Relaxed structures: Fm-3m LiF(100) on Fm-3m LiBr(100)

2 cells of LiF(100) on 1 of LiBr(100), with [010] along [011]; the film is strained by −3.0% and −3.0% in the plane and +2.4% along its normal. The learned potential PET-MAD placed the film on the substrate, for up to three pairs of terminations. DFT then relaxed up to 6 Å on each side of the interface, with the rest of the substrate held and the rest of the film rigid, and the same atoms of each slab alone.

The interface (7 Br, 18 F and 25 Li atoms), relaxed in r2SCAN+rVV10:
50
Lattice="3.8478 0 0 0 3.8478 0 0 0 50.4" pbc="T T F"
Br 1.925 1.92 7.488
Li 0.002 0.001 7.723
Li 1.936 1.931 10.202
Br 0.002 3.845 10.285
Li 0 0 12.968
Br 1.924 1.924 12.968
Br 0 0 15.689
Li 1.924 1.924 15.689
Li 0 0 18.41
Br 1.924 1.924 18.41
Li 1.921 1.92 21.093
Br 0 3.84 21.123
Br 1.923 1.909 23.796
Li 3.846 3.827 23.907
F 3.846 3.818 26.14
Li 3.847 1.893 26.512
Li 1.923 3.814 26.51
F 1.922 1.893 26.785
Li 1.924 1.889 28.653
F 3.846 1.891 28.683
F 1.922 3.815 28.684
Li 3.846 3.814 28.771
F 1.921 1.89 30.734
Li 3.845 1.889 30.728
Li 1.921 3.813 30.725
F 3.845 3.814 30.731
Li 1.921 1.889 32.762
F 3.845 1.889 32.762
F 1.921 3.813 32.762
Li 3.845 3.813 32.762
F 1.921 1.889 34.792
Li 3.845 1.889 34.792
Li 1.921 3.813 34.792
F 3.845 3.813 34.792
Li 1.921 1.889 36.822
F 3.845 1.889 36.822
F 1.921 3.813 36.822
Li 3.845 3.813 36.822
F 1.921 1.889 38.852
Li 3.845 1.889 38.852
Li 1.921 3.813 38.852
F 3.845 3.813 38.852
Li 1.924 1.889 40.895
F 3.847 1.889 40.89
Li 0 3.812 40.895
F 1.923 3.813 40.89
Li 0 1.886 42.874
Li 1.924 3.81 42.874
F 1.924 1.889 42.956
F 0 3.813 42.956

The strained slab of Fm-3m LiF(100) alone (18 F and 18 Li atoms), relaxed in r2SCAN+rVV10:
36
Lattice="3.8478 0 0 0 3.8478 0 0 0 30.24" pbc="T T F"
F 1.919 1.883 6.975
Li 3.844 1.882 7.033
Li 1.92 3.806 7.033
F 3.843 3.807 6.973
Li 1.919 1.883 9.013
F 3.843 1.883 9.027
F 1.919 3.807 9.027
Li 3.843 3.806 9.019
F 1.919 1.883 11.06
Li 3.842 1.883 11.061
Li 1.919 3.807 11.059
F 3.842 3.807 11.059
Li 1.918 1.884 13.092
F 3.842 1.884 13.092
F 1.918 3.808 13.092
Li 3.842 3.808 13.092
F 1.918 1.884 15.122
Li 3.842 1.884 15.122
Li 1.918 3.808 15.122
F 3.842 3.808 15.122
Li 1.918 1.884 17.152
F 3.842 1.884 17.152
F 1.918 3.808 17.152
Li 3.842 3.808 17.152
F 1.918 1.884 19.182
Li 3.842 1.884 19.182
Li 1.918 3.808 19.182
F 3.842 3.808 19.182
Li 1.922 1.883 21.225
F 3.844 1.884 21.22
F 1.921 3.808 21.22
Li 3.846 3.807 21.225
Li 3.845 1.881 23.204
Li 1.922 3.805 23.204
F 1.921 1.884 23.286
F 3.845 3.808 23.286
